Relaxed structures: Pt2SnSb3

One point defect at a time was put into Pt2SnSb3: Sb vacancy (site 3 of 3); Pt vacancy (next to 5 Sb and 1 Sn); Pt vacancy (next to 4 Sb and 2 Sn). The perfect cell has 24 atoms. Its lattice was held, and the atoms relaxed.

A neutral Sb vacancy (site 3 of 3) in Pt2SnSb3 (Pm), 24-atom cell, relaxed in r2SCAN:
23
Lattice="-5.2731 0 -6.5992 5.4614 0 -6.6112 -5.3673 -8.0106 0.006" pbc="T T T"
Sb -6.261 -7.967 -10.795
Sb -0.983 -4.036 -10.831
Pt -2.49 -1.974 -9.947
Pt -2.406 -6.008 -9.803
Sn -4.028 -7.992 -9.004
Sn -4.028 -4.024 -9.004
Sb -6.781 -6.008 -7.494
Sb -1.455 -1.954 -7.528
Sb -1.406 -6.008 -7.399
Pt -5.26 -3.997 -6.621
Pt 0.026 -3.947 -6.644
Pt 0.107 -0.008 -6.627
Sb -3.736 -6.008 -5.725
Sb -3.725 -1.971 -5.739
Sb 1.643 -2.035 -5.745
Sb -6.444 -7.98 -4.22
Sb -0.988 -4.049 -4.196
Pt -2.616 -6.008 -3.309
Pt -2.585 -2.032 -3.342
Sn -4.213 -3.993 -2.415
Sn 1.154 -0.012 -2.421
Sb -1.549 -2.051 -0.923
Pt -0.068 -0.059 -0.039

A neutral Sb vacancy (site 3 of 3) in Pt2SnSb3 (Pm), 24-atom cell, relaxed in PBEsol:
23
Lattice="-5.2268 0 -6.573 5.4125 0 -6.584 -5.3197 -7.9821 0.0055" pbc="T T T"
Sb -6.213 -7.936 -10.762
Sb -0.957 -4.021 -10.795
Pt -2.459 -1.981 -9.919
Pt -2.38 -5.987 -9.791
Sn -3.993 -7.955 -8.959
Sn -3.993 -4.018 -8.959
Sb -1.434 -1.949 -7.507
Sb -1.374 -5.987 -7.389
Sb -6.894 -5.987 -7.341
Pt -5.218 -7.98 -6.599
Pt -5.218 -3.993 -6.599
Pt 0.044 -3.934 -6.618
Sb -3.704 -5.987 -5.715
Sb -3.693 -1.975 -5.715
Sb 1.627 -2.017 -5.721
Sb -6.369 -7.952 -4.211
Sb -0.986 -4.037 -4.189
Pt -2.589 -5.987 -3.304
Pt -2.552 -2.01 -3.341
Sn -4.147 -3.98 -2.398
Sn 1.172 -0.011 -2.404
Sb -1.526 -2.042 -0.929
Pt -0.049 -0.057 -0.04

A neutral Pt vacancy (next to 5 Sb and 1 Sn) in Pt2SnSb3 (Pm), 24-atom cell, relaxed in r2SCAN:
23
Lattice="-5.2731 0 -6.5992 5.4614 0 -6.6112 -5.3673 -8.0106 0.006" pbc="T T T"
Sb -3.648 -6.119 -12.328
Sb -0.92 0 -10.925
Sb -0.952 -4.002 -10.799
Pt -2.508 -6.004 -9.933
Pt -2.496 -1.986 -9.922
Sn -4.06 -4.005 -8.985
Sn 1.242 0 -9.028
Sb -1.414 -6.122 -7.521
Sb -6.801 -5.981 -7.47
Sb -1.434 -2.029 -7.476
Pt 0.095 -4.084 -6.608
Pt -5.272 -3.927 -6.602
Pt 0.098 0 -6.603
Sb -3.708 -5.982 -5.753
Sb 1.659 -2.029 -5.759
Sb -3.742 -1.891 -5.723
Sb -1.046 -4.008 -4.194
Sb -1.038 0 -4.186
Pt -2.59 -6.024 -3.317
Pt -2.603 -2.006 -3.328
Sn -4.154 -4.006 -2.38
Sn 1.186 0 -2.361
Sb -1.509 -1.889 -0.916

A neutral Pt vacancy (next to 5 Sb and 1 Sn) in Pt2SnSb3 (Pm), 24-atom cell, relaxed in PBEsol:
23
Lattice="-5.2268 0 -6.573 5.4125 0 -6.584 -5.3197 -7.9821 0.0055" pbc="T T T"
Sb -3.639 -6.131 -12.276
Sb -0.913 0 -10.928
Sb -0.948 -3.984 -10.759
Pt -2.483 -5.985 -9.897
Pt -2.474 -1.966 -9.887
Sn 1.229 0 -8.993
Sn -4.014 -3.988 -8.942
Sb -1.383 -6.133 -7.492
Sb -1.421 -2.026 -7.45
Sb -6.74 -5.956 -7.445
Pt 0.091 -4.078 -6.58
Pt -5.228 -3.904 -6.575
Pt 0.093 0 -6.578
Sb -3.683 -5.956 -5.727
Sb 1.636 -2.026 -5.733
Sb -3.732 -1.851 -5.698
Sb -1.041 -3.998 -4.18
Sb -1.019 0 -4.169
Pt -2.566 -6.016 -3.308
Pt -2.576 -1.997 -3.318
Sn -4.107 -3.994 -2.363
Sn 1.172 0 -2.295
Sb -1.475 -1.849 -0.913

A neutral Pt vacancy (next to 4 Sb and 2 Sn) in Pt2SnSb3 (Pm), 24-atom cell, relaxed in r2SCAN:
23
Lattice="-5.2731 0 -6.5992 5.4614 0 -6.6112 -5.3673 -8.0106 0.006" pbc="T T T"
Sb -3.613 -6.008 -12.258
Sb -6.296 -8.009 -10.793
Sb -1.001 -4.136 -10.822
Pt -2.478 -2.047 -9.941
Sn -4.059 -3.974 -8.974
Sn 1.309 -0.032 -8.98
Sb -1.475 -6.008 -7.587
Sb -6.842 -6.008 -7.477
Sb -1.426 -1.999 -7.5
Pt -5.26 -7.998 -6.593
Pt -5.26 -4.018 -6.593
Pt 0.094 -4.022 -6.623
Sb -3.671 -6.008 -5.735
Sb -3.725 -1.991 -5.734
Sb 1.643 -2.014 -5.74
Sb -6.462 -7.88 -4.211
Sb -1.023 -4.007 -4.194
Pt -2.587 -6.008 -3.318
Pt -2.572 -1.958 -3.336
Sn -4.179 -8.009 -2.421
Sn -4.179 -4.007 -2.421
Sb -1.52 -2.006 -0.895
Pt -5.367 -7.994 -0.012

A neutral Pt vacancy (next to 4 Sb and 2 Sn) in Pt2SnSb3 (Pm), 24-atom cell, relaxed in PBEsol:
23
Lattice="-5.2268 0 -6.573 5.4125 0 -6.584 -5.3197 -7.9821 0.0055" pbc="T T T"
Sb -3.589 -5.987 -12.161
Sb -1.014 -4.159 -10.78
Sb -0.926 -0.007 -10.753
Pt -2.457 -2.055 -9.905
Sn -3.989 -7.942 -8.938
Sn -3.989 -4.031 -8.938
Sb -1.453 -5.987 -7.592
Sb -1.408 -1.991 -7.479
Sb -6.794 -5.987 -7.446
Pt -5.219 -7.965 -6.568
Pt 0.091 -7.961 -6.594
Pt -5.219 -4.008 -6.568
Pt 0.091 -4.012 -6.594
Sb -3.637 -5.987 -5.715
Sb -3.7 -1.987 -5.706
Sb 1.62 -2.004 -5.712
Sb -6.426 -7.815 -4.196
Sb -1.019 -3.984 -4.175
Pt -2.565 -5.987 -3.308
Pt -2.55 -1.936 -3.327
Sn -4.136 -3.979 -2.41
Sn 1.184 -0.012 -2.415
Sb -1.501 -2 -0.901
